Relaxed structures from a DFT study of a vacancy of W beside an adatom of H in free-standing monolayer 2H-WS2

They can include metastable forms and reference structures, such as a clean host or a free molecule. Learned potentials proposed many of the starting structures, and made any amorphous part.

A slab (HS72W35, charge -1, net moment 2 μB), relaxed in r2SCAN+rVV10:
108
Lattice="19.0199 0 0 -9.5099 16.4717 0 0 0 19" pbc="T T F"
S 3.107 1.793 7.388
S 6.324 1.822 7.377
S 9.507 1.828 7.389
S 12.684 1.826 7.405
S 15.867 1.808 7.43
S -0.019 1.945 7.365
S -1.601 4.624 7.382
S 1.582 4.636 7.371
S 4.741 4.564 7.377
S 7.916 4.569 7.384
S 11.09 4.57 7.39
S 14.261 4.57 7.393
S -3.171 7.336 7.382
S 3.174 7.34 7.382
S 6.337 7.317 7.388
S 9.504 7.317 7.39
S 12.676 7.317 7.388
S 0.001 7.351 7.377
S -4.742 10.056 7.382
S -1.572 10.073 7.383
S 1.596 10.079 7.389
S 4.76 10.073 7.398
S 7.924 10.069 7.405
S 11.09 10.064 7.393
S -6.306 12.772 7.383
S -3.142 12.796 7.377
S 0.018 12.813 7.389
S 3.183 12.818 7.409
S 6.344 12.818 7.428
S 9.5 12.835 7.43
S -7.835 15.482 7.367
S -4.703 15.522 7.372
S -1.566 15.549 7.383
S 1.595 15.556 7.398
S 4.764 15.555 7.428
S 8.038 15.621 7.668
W 4.721 2.725 8.931
W 7.909 2.737 8.944
W 1.509 2.798 8.917
W -0.005 5.533 8.941
W 3.173 5.51 8.94
W 6.327 5.479 8.944
W 9.502 5.485 8.949
W -4.752 8.236 8.948
W -1.582 8.25 8.947
W 1.587 8.251 8.948
W -3.156 10.975 8.947
W -4.72 13.699 8.942
W -1.57 13.719 8.948
W -6.332 16.378 8.917
W -3.151 16.463 8.941
W 12.67 0.001 8.974
W 11.087 2.744 8.956
W 14.265 2.749 8.968
W -1.575 2.805 8.955
W -3.182 5.519 8.95
W 12.675 5.489 8.951
W 4.755 8.238 8.953
W 7.921 8.228 8.956
W 11.092 8.231 8.951
W -6.321 10.955 8.95
W 0.009 10.985 8.952
W 3.173 10.982 8.963
W 6.337 10.971 8.974
W 9.514 10.978 8.968
W -7.868 13.704 8.956
W 1.589 13.727 8.963
W 4.752 13.723 8.989
W 7.901 13.697 9.016
W 0.002 16.469 8.953
W 6.304 16.464 9.016
S 3.095 1.786 10.451
S 6.312 1.824 10.499
S 9.495 1.831 10.512
S 12.67 1.84 10.527
S -0.018 1.903 10.469
S 15.863 1.856 10.53
S -1.593 4.634 10.513
S 1.582 4.614 10.497
S 4.736 4.553 10.499
S 7.911 4.566 10.506
S 11.086 4.576 10.513
S 14.26 4.588 10.518
S -3.17 7.338 10.514
S 0.001 7.345 10.513
S 3.169 7.327 10.511
S 6.334 7.306 10.512
S 9.507 7.311 10.513
S 12.678 7.319 10.511
S -4.739 10.056 10.515
S -1.576 10.07 10.514
S 1.586 10.069 10.52
S 4.749 10.053 10.527
S 7.929 10.05 10.527
S 11.104 10.054 10.518
S -6.293 12.774 10.514
S -3.148 12.799 10.514
S 0.004 12.809 10.52
S 3.159 12.804 10.536
S 9.539 12.808 10.531
S -7.87 15.503 10.47
S -4.723 15.533 10.497
S -1.579 15.551 10.511
S 1.572 15.557 10.528
S 6.317 12.775 10.559
S 7.91 15.547 10.638
S 4.713 15.553 10.559
H 7.113 15.087 11.635

A slab (HS72W35, charge -1), relaxed in r2SCAN+rVV10:
108
Lattice="19.0199 0 0 -9.5099 16.4717 0 0 0 19" pbc="T T F"
S 0.001 1.956 7.344
S 1.583 4.655 7.339
S -7.819 15.494 7.35
S -4.687 15.513 7.341
S 3.086 1.779 7.378
S 6.317 1.82 7.355
S 9.505 1.825 7.367
S 12.682 1.819 7.384
S 15.873 1.806 7.412
S -1.6 4.607 7.368
S 4.737 4.558 7.355
S 7.912 4.566 7.362
S 11.087 4.566 7.366
S 14.258 4.56 7.372
S -3.175 7.33 7.354
S 3.175 7.344 7.36
S 6.335 7.317 7.368
S 9.5 7.316 7.367
S 12.671 7.314 7.361
S -0.001 7.353 7.351
S -4.749 10.055 7.355
S -1.574 10.071 7.356
S 1.597 10.081 7.365
S 4.761 10.077 7.379
S 7.918 10.07 7.386
S 11.079 10.066 7.374
S -6.321 12.781 7.37
S -3.142 12.792 7.352
S 0.02 12.812 7.366
S 3.186 12.819 7.391
S 6.352 12.823 7.426
S 9.502 12.84 7.414
S -1.561 15.547 7.36
S 1.599 15.554 7.379
S 4.772 15.557 7.425
S 8.099 15.655 7.758
W 4.713 2.719 8.907
W 7.906 2.734 8.921
W 11.086 2.741 8.934
W 1.486 2.833 8.892
W -3.183 5.514 8.924
W -0.001 5.538 8.917
W 3.172 5.512 8.917
W 6.323 5.477 8.921
W 9.499 5.482 8.925
W 12.672 5.487 8.926
W -1.587 8.248 8.919
W 4.754 8.239 8.932
W 7.919 8.227 8.935
W 11.089 8.228 8.927
W 14.263 8.233 8.92
W 1.585 8.253 8.924
W -6.325 10.955 8.925
W -3.159 10.971 8.92
W 0.007 10.983 8.927
W 3.172 10.984 8.944
W -4.714 13.7 8.919
W -1.569 13.715 8.924
W 1.59 13.724 8.944
W -6.314 16.34 8.895
W -3.149 16.459 8.917
W 0.004 16.467 8.932
W 12.668 0.001 8.96
W 14.262 2.738 8.95
W -1.598 2.793 8.95
W 6.337 10.967 8.961
W 9.503 10.979 8.953
W -7.891 13.688 8.954
W 4.747 13.72 8.981
W 7.909 13.709 9.022
W 6.319 16.462 9.019
S 3.071 1.773 10.413
S 6.304 1.821 10.475
S 9.491 1.829 10.49
S 12.664 1.839 10.512
S -0.007 1.939 10.466
S 15.861 1.867 10.526
S 4.731 4.546 10.475
S -1.594 4.635 10.486
S 1.58 4.633 10.482
S 7.908 4.563 10.482
S 11.084 4.575 10.49
S 14.257 4.585 10.492
S -3.174 7.335 10.487
S -0.003 7.349 10.488
S 3.168 7.33 10.487
S 6.331 7.302 10.49
S 9.505 7.308 10.49
S 12.676 7.316 10.486
S 7.925 10.044 10.513
S -4.743 10.053 10.488
S -1.58 10.067 10.487
S 1.582 10.068 10.497
S 4.746 10.051 10.51
S 11.1 10.051 10.494
S -6.292 12.771 10.488
S -3.146 12.792 10.489
S 0.002 12.805 10.497
S 3.153 12.8 10.522
S 6.314 12.77 10.55
S 9.548 12.798 10.53
S -7.833 15.494 10.47
S -4.707 15.522 10.484
S -1.576 15.547 10.488
S 1.569 15.554 10.509
S 4.708 15.553 10.549
S 7.902 15.542 10.654
H 7.116 15.088 11.661

A slab (HS72W35, charge -1, net moment 4 μB), relaxed in r2SCAN+rVV10:
108
Lattice="19.0199 0 0 -9.5099 16.4717 0 0 0 19" pbc="T T F"
S 0.026 1.818 7.436
S 3.169 1.829 7.385
S 6.347 1.83 7.385
S 9.516 1.829 7.393
S 12.688 1.822 7.407
S 15.873 1.798 7.433
S -1.579 4.577 7.389
S 1.587 4.604 7.374
S 4.758 4.58 7.385
S 7.929 4.577 7.39
S 11.1 4.573 7.395
S 14.271 4.564 7.399
S -3.17 7.319 7.39
S -0.001 7.329 7.386
S 3.171 7.328 7.387
S 6.343 7.325 7.393
S 9.511 7.325 7.395
S 12.68 7.32 7.393
S -4.756 10.066 7.39
S -1.585 10.065 7.388
S 1.583 10.068 7.392
S 4.75 10.065 7.399
S 7.923 10.075 7.407
S 11.088 10.076 7.399
S -6.335 12.815 7.39
S -3.163 12.805 7.386
S 0.001 12.808 7.392
S 3.165 12.807 7.408
S 6.321 12.805 7.417
S 9.495 12.846 7.433
S -4.729 15.543 7.374
S 4.741 15.542 7.417
S -7.922 15.585 7.438
S -1.577 15.552 7.387
S 1.583 15.551 7.399
S 7.982 15.589 7.621
W 4.758 2.746 8.943
W 1.593 2.786 8.937
W 0.003 5.502 8.95
W 3.173 5.5 8.947
W -6.299 16.457 8.938
W -3.16 16.468 8.947
W 7.928 2.745 8.95
W 11.097 2.743 8.96
W 14.272 2.739 8.971
W -1.563 2.763 8.967
W -3.166 5.493 8.955
W 6.341 5.492 8.95
W 9.513 5.491 8.954
W 12.684 5.489 8.956
W -4.753 8.236 8.953
W -1.586 8.238 8.951
W 1.583 8.238 8.952
W 4.752 8.234 8.956
W 7.925 8.237 8.959
W 11.097 8.239 8.956
W -6.335 10.982 8.956
W -3.168 10.978 8.951
W -0.003 10.978 8.954
W 3.161 10.974 8.964
W 6.325 10.969 8.974
W 9.509 10.989 8.971
W -7.898 13.735 8.968
W -4.743 13.722 8.95
W -1.583 13.722 8.952
W 1.574 13.721 8.964
W 4.734 13.714 8.986
W 7.873 13.684 9.008
W 6.278 16.446 9.009
W -0.003 16.469 8.956
W 3.152 16.464 8.974
S 0.025 1.807 10.452
S 3.164 1.826 10.491
S 6.34 1.83 10.509
S 9.507 1.831 10.517
S 12.675 1.833 10.529
S 15.868 1.837 10.532
S -1.573 4.591 10.523
S 1.587 4.593 10.517
S 4.756 4.574 10.509
S 7.925 4.575 10.513
S 11.096 4.577 10.517
S 14.269 4.579 10.521
S -3.168 7.323 10.516
S -0.001 7.327 10.515
S 3.167 7.32 10.515
S 6.339 7.316 10.517
S 9.513 7.32 10.517
S 12.682 7.321 10.516
S 4.74 10.049 10.528
S -4.751 10.065 10.516
S -1.587 10.064 10.516
S 1.575 10.06 10.521
S 7.926 10.059 10.529
S 11.101 10.067 10.521
S -6.319 12.812 10.523
S -3.164 12.806 10.515
S -0.01 12.804 10.521
S 3.144 12.796 10.535
S 9.526 12.822 10.532
S -4.737 15.548 10.517
S -7.931 15.589 10.452
S -1.586 15.553 10.516
S 1.563 15.551 10.528
S 6.297 12.769 10.561
S 4.698 15.539 10.561
S 7.9 15.541 10.61
H 7.123 15.091 11.626

A slab (HS72W35, charge -1, net moment 2 μB), relaxed in HSE06:
108
Lattice="18.9535 0 0 -9.4768 16.4142 0 0 0 19" pbc="T T F"
S 3.089 1.783 7.401
S 6.3 1.816 7.385
S 9.472 1.822 7.396
S 12.638 1.821 7.411
S 15.809 1.806 7.437
S -0.019 1.945 7.38
S 4.723 4.547 7.385
S -1.596 4.611 7.39
S 1.576 4.625 7.379
S 7.888 4.554 7.392
S 11.05 4.555 7.397
S 14.21 4.557 7.401
S -3.161 7.312 7.389
S 0.001 7.328 7.385
S 3.163 7.316 7.39
S 6.315 7.292 7.396
S 9.47 7.292 7.397
S 12.631 7.292 7.396
S -4.725 10.021 7.389
S -1.566 10.038 7.39
S 1.591 10.045 7.396
S 4.744 10.039 7.405
S 7.896 10.034 7.412
S 11.052 10.028 7.401
S -6.281 12.726 7.39
S -3.13 12.751 7.385
S 0.019 12.769 7.396
S 3.173 12.774 7.415
S 6.322 12.773 7.432
S 9.469 12.788 7.437
S -7.802 15.425 7.38
S -4.683 15.466 7.379
S -1.559 15.495 7.39
S 1.59 15.503 7.405
S 4.746 15.502 7.432
S 8.003 15.564 7.657
W 4.703 2.715 8.935
W 7.881 2.728 8.947
W 1.498 2.799 8.922
W -0.005 5.518 8.945
W 3.162 5.492 8.944
W 6.304 5.46 8.947
W -1.577 8.223 8.95
W -3.144 10.937 8.95
W -4.7 13.65 8.945
W -6.303 16.312 8.923
W -3.139 16.406 8.944
W 9.48 -0.001 8.956
W 12.627 0.002 8.976
W 11.048 2.735 8.958
W 14.213 2.742 8.97
W -1.577 2.801 8.96
W -3.172 5.502 8.953
W 9.468 5.466 8.952
W 12.629 5.471 8.954
W -4.736 8.208 8.951
W 1.582 8.224 8.951
W 4.739 8.21 8.956
W 7.893 8.199 8.959
W 11.053 8.202 8.954
W -6.298 10.916 8.953
W 0.01 10.948 8.955
W 3.163 10.945 8.966
W 6.315 10.934 8.976
W 9.481 10.938 8.97
W -7.839 13.647 8.96
W 7.875 13.648 9.014
W -1.563 13.672 8.951
W 1.584 13.68 8.965
W 4.736 13.677 8.99
W 6.281 16.409 9.014
S 3.079 1.778 10.449
S 6.288 1.818 10.498
S 9.461 1.825 10.511
S 12.624 1.835 10.525
S -0.017 1.914 10.476
S 15.805 1.852 10.527
S 4.719 4.537 10.498
S -1.589 4.622 10.513
S 1.575 4.605 10.498
S 7.883 4.551 10.505
S 11.046 4.56 10.512
S 14.209 4.574 10.516
S -3.159 7.315 10.513
S 0.001 7.322 10.512
S 3.159 7.304 10.509
S 6.311 7.28 10.511
S 9.473 7.286 10.512
S 12.634 7.294 10.51
S -4.721 10.021 10.513
S -1.57 10.036 10.512
S 1.581 10.036 10.518
S 4.734 10.02 10.525
S 7.901 10.015 10.525
S 11.066 10.018 10.516
S -6.268 12.727 10.513
S -3.135 12.754 10.512
S 0.005 12.766 10.518
S 3.15 12.761 10.533
S 9.507 12.761 10.527
S -7.828 15.442 10.476
S -4.7 15.476 10.498
S -1.572 15.497 10.509
S 1.568 15.503 10.525
S 6.296 12.734 10.556
S 4.699 15.5 10.556
S 7.889 15.497 10.621
H 7.1 15.042 11.621

A slab (HS72W35, charge -1), relaxed in HSE06:
108
Lattice="18.9535 0 0 -9.4768 16.4142 0 0 0 19" pbc="T T F"
S 0.004 1.964 7.347
S 1.58 4.647 7.342
S -4.666 15.459 7.343
S 3.075 1.775 7.383
S 6.299 1.817 7.357
S 9.475 1.821 7.372
S 12.639 1.815 7.39
S 15.821 1.801 7.416
S 4.723 4.546 7.358
S 14.21 4.546 7.377
S -1.592 4.596 7.371
S 7.888 4.554 7.366
S 11.05 4.553 7.371
S -3.162 7.308 7.358
S 0.001 7.333 7.354
S 3.167 7.323 7.363
S 6.315 7.294 7.372
S 9.469 7.292 7.371
S 12.629 7.291 7.366
S -4.73 10.023 7.359
S -1.566 10.039 7.36
S 1.594 10.05 7.37
S 4.747 10.045 7.385
S 7.892 10.037 7.391
S 11.043 10.032 7.378
S -6.296 12.739 7.374
S -3.128 12.749 7.355
S 0.023 12.77 7.37
S 3.178 12.777 7.396
S 6.331 12.779 7.432
S 9.47 12.796 7.416
S -7.783 15.439 7.354
S -1.552 15.495 7.363
S 1.596 15.502 7.385
S 4.754 15.505 7.43
S 8.071 15.603 7.775
W 4.7 2.713 8.905
W 7.881 2.728 8.92
W 11.05 2.735 8.935
W -1.592 2.79 8.948
W 1.486 2.833 8.891
W -3.17 5.498 8.923
W 0 5.524 8.915
W 3.164 5.498 8.915
W 6.303 5.46 8.92
W 9.468 5.465 8.925
W 12.63 5.47 8.926
W -4.738 8.207 8.92
W -1.579 8.223 8.918
W 1.582 8.228 8.923
W 4.74 8.214 8.932
W 7.894 8.2 8.936
W 11.053 8.201 8.927
W -6.301 10.92 8.925
W -3.145 10.935 8.919
W 0.009 10.948 8.927
W 3.163 10.948 8.945
W -4.694 13.653 8.917
W -1.561 13.67 8.923
W 1.586 13.679 8.945
W -6.284 16.283 8.895
W -3.135 16.405 8.915
W 0.007 16.412 8.931
W 12.625 0.005 8.961
W 14.214 2.73 8.95
W 6.316 10.93 8.962
W 9.471 10.942 8.952
W -7.864 13.639 8.951
W 4.732 13.674 8.982
W 7.884 13.661 9.023
W 6.297 16.404 9.02
S 3.062 1.769 10.405
S 6.285 1.818 10.469
S 9.46 1.826 10.485
S 12.622 1.836 10.508
S 15.811 1.866 10.52
S -0.001 1.951 10.465
S 4.717 4.533 10.468
S -1.586 4.624 10.48
S 1.577 4.624 10.476
S 7.882 4.55 10.477
S 11.047 4.562 10.485
S 14.21 4.571 10.487
S -3.16 7.313 10.481
S -0.001 7.327 10.482
S 3.159 7.308 10.482
S 6.311 7.279 10.486
S 9.475 7.284 10.486
S 12.635 7.294 10.481
S -4.724 10.021 10.482
S -1.573 10.035 10.482
S 1.578 10.036 10.492
S 4.731 10.018 10.506
S 7.9 10.01 10.509
S 11.064 10.018 10.488
S -6.268 12.73 10.482
S -3.132 12.749 10.483
S 6.293 12.726 10.547
S 0.003 12.763 10.492
S 3.144 12.758 10.519
S 9.522 12.753 10.525
S -7.791 15.441 10.468
S -4.684 15.468 10.478
S -1.569 15.496 10.482
S 1.565 15.502 10.505
S 4.692 15.5 10.547
S 7.871 15.485 10.646
H 7.096 15.038 11.658

A slab (HS72W35, charge -1, net moment 4 μB), relaxed in HSE06:
108
Lattice="18.9535 0 0 -9.4768 16.4142 0 0 0 19" pbc="T T F"
S 0.03 1.805 7.448
S 3.16 1.824 7.393
S 6.326 1.824 7.393
S 9.483 1.823 7.401
S 12.644 1.816 7.415
S 15.818 1.791 7.444
S 14.221 4.548 7.407
S -1.572 4.558 7.398
S 1.582 4.588 7.382
S 4.743 4.566 7.393
S 7.902 4.562 7.397
S 11.061 4.557 7.402
S -3.159 7.293 7.396
S -0.001 7.302 7.393
S 3.16 7.303 7.395
S 6.321 7.301 7.401
S 9.477 7.3 7.402
S 12.635 7.295 7.4
S -4.74 10.031 7.396
S -1.58 10.031 7.394
S 1.577 10.032 7.399
S 4.733 10.031 7.408
S 7.895 10.041 7.415
S 11.049 10.041 7.407
S -6.315 12.773 7.398
S -3.153 12.762 7.393
S 0.001 12.764 7.399
S 3.153 12.763 7.416
S 6.298 12.761 7.427
S 9.46 12.803 7.444
S -7.899 15.538 7.449
S -4.712 15.49 7.382
S -1.572 15.499 7.395
S 1.577 15.497 7.408
S 4.724 15.488 7.427
S 7.951 15.533 7.629
W 4.743 2.738 8.946
W 1.59 2.777 8.942
W -6.276 16.403 8.942
W 7.901 2.736 8.954
W 11.058 2.735 8.963
W 14.222 2.731 8.974
W -1.557 2.752 8.973
W -3.154 5.474 8.958
W 0.003 5.483 8.953
W 3.162 5.482 8.951
W 6.32 5.474 8.953
W 9.48 5.473 8.957
W 12.64 5.471 8.958
W -4.737 8.208 8.954
W -1.58 8.21 8.953
W 1.577 8.21 8.955
W 4.735 8.205 8.96
W 7.898 8.209 8.963
W 11.058 8.21 8.958
W -6.314 10.945 8.958
W -3.157 10.94 8.953
W -0.004 10.94 8.957
W 3.149 10.935 8.967
W 6.302 10.93 8.978
W 9.476 10.95 8.974
W 7.844 13.635 9.016
W -7.872 13.689 8.973
W -4.727 13.675 8.953
W -1.578 13.675 8.955
W 1.568 13.673 8.967
W 4.716 13.665 8.991
W -3.148 16.411 8.951
W -0.003 16.412 8.96
W 3.14 16.407 8.978
W 6.254 16.389 9.016
S 0.026 1.798 10.452
S 3.155 1.821 10.49
S 6.319 1.825 10.507
S 9.474 1.825 10.516
S 12.63 1.828 10.528
S 15.812 1.833 10.532
S -1.567 4.576 10.521
S 1.582 4.578 10.516
S 4.74 4.559 10.507
S 7.899 4.56 10.511
S 11.058 4.562 10.516
S 14.22 4.565 10.519
S -3.157 7.298 10.513
S -0.002 7.301 10.513
S 3.155 7.295 10.514
S 6.318 7.291 10.516
S 9.48 7.295 10.516
S 12.639 7.297 10.514
S -4.735 10.03 10.513
S -1.583 10.029 10.513
S 1.568 10.024 10.519
S 4.722 10.014 10.527
S 7.898 10.024 10.528
S 11.063 10.032 10.519
S -6.297 12.769 10.521
S -3.154 12.762 10.513
S -0.011 12.76 10.519
S 3.131 12.75 10.535
S 9.494 12.776 10.532
S -7.907 15.538 10.451
S -4.721 15.495 10.516
S -1.581 15.499 10.514
S 1.557 15.496 10.527
S 6.273 12.724 10.562
S 4.679 15.484 10.562
S 7.863 15.482 10.616
H 7.076 15.028 11.618

A slab (HS72W35, charge -1), relaxed in HSE06:
108
Lattice="18.9535 0 0 -9.4768 16.4142 0 0 0 19" pbc="T T F"
S 3.079 1.778 7.395
S 6.297 1.816 7.372
S 9.472 1.821 7.383
S 12.636 1.818 7.398
S 15.813 1.806 7.424
S -0.007 1.956 7.365
S 4.721 4.545 7.372
S -1.594 4.603 7.381
S 1.577 4.637 7.361
S 7.886 4.553 7.379
S 11.049 4.554 7.382
S 14.209 4.552 7.387
S -3.161 7.309 7.373
S 0 7.33 7.369
S 3.164 7.319 7.377
S 6.313 7.292 7.383
S 9.468 7.291 7.382
S 12.63 7.291 7.379
S -4.727 10.021 7.373
S -1.566 10.038 7.374
S 1.591 10.047 7.382
S 4.744 10.041 7.393
S 7.893 10.034 7.399
S 11.047 10.029 7.387
S -6.287 12.731 7.381
S -3.128 12.749 7.369
S 0.02 12.769 7.382
S 3.174 12.775 7.403
S 6.325 12.775 7.428
S 9.47 12.791 7.424
S -7.786 15.429 7.364
S -4.672 15.461 7.361
S -1.556 15.495 7.377
S 1.591 15.502 7.393
S 4.75 15.504 7.428
S 8.042 15.586 7.715
W 4.7 2.713 8.921
W 7.879 2.728 8.934
W 11.047 2.735 8.945
W 1.488 2.819 8.909
W -3.172 5.5 8.937
W -0.003 5.522 8.931
W 3.162 5.495 8.93
W 6.302 5.46 8.934
W 9.467 5.465 8.937
W 12.628 5.47 8.939
W -4.738 8.207 8.934
W -1.579 8.223 8.934
W 1.581 8.226 8.937
W 4.739 8.212 8.943
W 7.892 8.199 8.945
W 11.052 8.201 8.939
W -6.299 10.916 8.937
W -3.145 10.935 8.934
W 0.009 10.948 8.94
W -4.696 13.65 8.931
W -1.562 13.67 8.937
W -6.291 16.292 8.909
W -3.137 16.405 8.93
W 0.005 16.412 8.943
W 12.625 0.003 8.966
W 14.211 2.736 8.958
W -1.589 2.796 8.954
W 3.162 10.946 8.953
W 6.315 10.932 8.966
W 9.476 10.938 8.958
W -7.85 13.64 8.953
W 1.584 13.679 8.953
W 4.734 13.676 8.982
W 7.878 13.655 9.014
W 6.288 16.409 9.014
S 3.068 1.771 10.427
S 6.286 1.817 10.484
S 9.46 1.825 10.497
S 12.621 1.835 10.514
S -0.01 1.935 10.474
S 15.804 1.859 10.523
S 4.717 4.534 10.484
S -1.589 4.623 10.496
S 1.575 4.617 10.489
S 7.882 4.55 10.49
S 11.046 4.561 10.497
S 14.208 4.572 10.5
S -3.161 7.313 10.496
S -0.001 7.326 10.498
S 3.158 7.307 10.496
S 6.311 7.28 10.497
S 9.473 7.285 10.497
S 12.633 7.293 10.494
S -4.723 10.02 10.496
S -1.572 10.035 10.497
S 1.58 10.036 10.504
S 4.732 10.019 10.514
S 7.9 10.013 10.514
S 11.064 10.018 10.5
S -6.268 12.726 10.496
S 6.294 12.731 10.548
S -3.133 12.75 10.498
S 0.005 12.764 10.504
S 3.147 12.76 10.523
S 9.512 12.756 10.523
S -7.806 15.438 10.473
S -4.691 15.469 10.489
S -1.569 15.496 10.495
S 1.566 15.502 10.514
S 4.695 15.499 10.548
S 7.884 15.494 10.624
H 7.109 15.047 11.639

A slab (HS72W35, charge -2, net moment 1 μB), relaxed in r2SCAN+rVV10:
108
Lattice="19.0199 0 0 -9.5099 16.4717 0 0 0 19" pbc="T T F"
S 3.082 1.776 7.421
S 6.313 1.818 7.391
S 9.502 1.825 7.399
S 12.679 1.825 7.411
S 15.86 1.816 7.425
S -0.016 1.961 7.377
S -1.603 4.626 7.392
S 1.58 4.648 7.378
S 4.734 4.556 7.391
S 7.911 4.566 7.397
S 11.087 4.569 7.4
S 14.26 4.571 7.403
S -3.173 7.338 7.391
S 3.173 7.344 7.393
S 6.333 7.314 7.4
S 9.502 7.314 7.401
S 12.675 7.317 7.4
S -0.001 7.357 7.386
S -4.744 10.057 7.393
S -1.573 10.074 7.393
S 1.596 10.082 7.397
S 4.762 10.076 7.405
S 7.922 10.065 7.414
S 11.09 10.061 7.407
S -6.314 12.774 7.402
S -3.143 12.793 7.389
S 0.019 12.813 7.397
S 3.187 12.819 7.414
S 6.357 12.823 7.435
S 9.506 12.818 7.429
S -7.84 15.485 7.4
S -4.7 15.515 7.382
S -1.566 15.546 7.394
S 1.596 15.555 7.405
S 4.769 15.559 7.431
S 8.062 15.637 7.691
W 4.712 2.719 8.946
W 1.485 2.823 8.935
W -6.327 16.342 8.944
W 12.673 -0.001 8.98
W 15.828 0 9.012
W 7.904 2.733 8.955
W 11.085 2.741 8.965
W 14.262 2.745 8.973
W -1.601 2.803 8.96
W -3.181 5.522 8.959
W -0.005 5.541 8.951
W 3.169 5.514 8.951
W 6.32 5.476 8.955
W 9.498 5.482 8.959
W 12.673 5.488 8.961
W -4.752 8.237 8.959
W 4.754 8.242 8.962
W 7.918 8.225 8.966
W 11.091 8.227 8.963
W -1.584 8.253 8.957
W 1.586 8.256 8.957
W -6.318 10.955 8.963
W -3.156 10.973 8.958
W 0.01 10.987 8.961
W 3.175 10.985 8.97
W 6.336 10.974 8.981
W 9.509 10.973 8.979
W -7.897 13.68 8.973
W -4.716 13.698 8.957
W -1.568 13.716 8.959
W 1.592 13.726 8.97
W 4.756 13.726 8.992
W 7.93 13.698 9.02
W -3.151 16.458 8.953
W 0.004 16.466 8.962
S 3.074 1.777 10.459
S 6.305 1.82 10.511
S 9.493 1.827 10.521
S 12.669 1.837 10.534
S -0.014 1.925 10.48
S 15.86 1.858 10.537
S 4.729 4.549 10.51
S -1.595 4.632 10.519
S 1.578 4.632 10.514
S 7.907 4.563 10.516
S 11.084 4.573 10.522
S 14.259 4.585 10.524
S -3.17 7.339 10.525
S 3.169 7.333 10.52
S 6.329 7.304 10.521
S 9.504 7.308 10.523
S 12.678 7.317 10.521
S 0 7.351 10.523
S 7.924 10.048 10.536
S -4.739 10.055 10.527
S -1.575 10.071 10.524
S 1.588 10.073 10.528
S 4.751 10.059 10.535
S 11.103 10.05 10.528
S -6.299 12.774 10.526
S -3.144 12.795 10.526
S 0.008 12.809 10.529
S 3.166 12.808 10.541
S -7.851 15.498 10.494
S -4.709 15.522 10.521
S -1.575 15.548 10.521
S 1.578 15.555 10.534
S 6.329 12.785 10.559
S 9.54 12.791 10.552
S 4.726 15.557 10.559
S 7.939 15.561 10.623
H 7.143 15.104 11.623

A slab (HS72W35, charge -2, net moment 3 μB), relaxed in r2SCAN+rVV10:
108
Lattice="19.0199 0 0 -9.5099 16.4717 0 0 0 19" pbc="T T F"
S 3.135 1.809 7.39
S 6.334 1.824 7.388
S 9.512 1.827 7.398
S 12.69 1.823 7.413
S 15.881 1.803 7.444
S -0.008 1.898 7.388
S -1.591 4.602 7.398
S 1.582 4.615 7.383
S 4.747 4.572 7.388
S 7.922 4.573 7.394
S 11.096 4.571 7.4
S 14.269 4.565 7.405
S -3.169 7.329 7.394
S 0.001 7.341 7.388
S 3.171 7.334 7.391
S 6.339 7.323 7.398
S 9.507 7.323 7.4
S 12.679 7.319 7.399
S -4.746 10.061 7.394
S -1.577 10.07 7.392
S 1.589 10.074 7.396
S 4.755 10.07 7.405
S 7.924 10.077 7.413
S 11.089 10.073 7.405
S -6.318 12.792 7.397
S -3.151 12.8 7.388
S 0.009 12.81 7.396
S 3.172 12.812 7.413
S 6.328 12.812 7.42
S 9.503 12.85 7.444
S -7.869 15.514 7.387
S -4.722 15.533 7.383
S -1.572 15.549 7.391
S 4.751 15.545 7.42
S 1.589 15.553 7.405
S 8.024 15.613 7.646
W 4.737 2.734 8.942
W 1.551 2.778 8.932
W -6.327 16.425 8.932
W 7.918 2.74 8.953
W 11.094 2.741 8.964
W 14.273 2.742 8.977
W -1.553 2.785 8.972
W -3.174 5.51 8.961
W -0.001 5.521 8.953
W 3.17 5.507 8.95
W 6.333 5.486 8.953
W 9.507 5.488 8.958
W 12.681 5.489 8.961
W -4.751 8.237 8.958
W -1.582 8.246 8.956
W 1.585 8.246 8.957
W 4.752 8.237 8.96
W 7.922 8.236 8.964
W 11.095 8.236 8.961
W -6.324 10.967 8.961
W -3.159 10.977 8.956
W 0.004 10.982 8.96
W 3.166 10.978 8.969
W 6.329 10.975 8.979
W 9.512 10.988 8.976
W -7.874 13.733 8.971
W -4.729 13.709 8.953
W -1.575 13.72 8.957
W 1.581 13.723 8.969
W 4.742 13.718 8.991
W 7.874 13.692 9.014
W 6.285 16.443 9.014
W -3.155 16.462 8.95
W 0 16.468 8.96
W 3.16 16.464 8.979
S 3.128 1.805 10.478
S 6.324 1.825 10.508
S 9.501 1.83 10.52
S 12.676 1.833 10.533
S 15.875 1.843 10.533
S -0.006 1.879 10.5
S -1.584 4.618 10.524
S 1.584 4.598 10.509
S 4.744 4.562 10.508
S 7.917 4.57 10.514
S 11.092 4.575 10.521
S 14.267 4.581 10.527
S -3.168 7.333 10.523
S 0.002 7.337 10.522
S 3.167 7.324 10.52
S 6.336 7.312 10.52
S 9.509 7.317 10.521
S 12.681 7.321 10.52
S -4.742 10.061 10.523
S -1.58 10.068 10.522
S 1.581 10.065 10.526
S 4.744 10.052 10.533
S 7.926 10.06 10.533
S 11.101 10.064 10.526
S -6.302 12.79 10.523
S -3.154 12.803 10.522
S -0.002 12.807 10.527
S 3.151 12.8 10.54
S 9.534 12.826 10.533
S -7.886 15.526 10.498
S -4.736 15.543 10.509
S -1.583 15.551 10.52
S 1.569 15.553 10.533
S 6.304 12.776 10.57
S 4.707 15.542 10.57
S 7.924 15.555 10.61
H 7.135 15.1 11.617
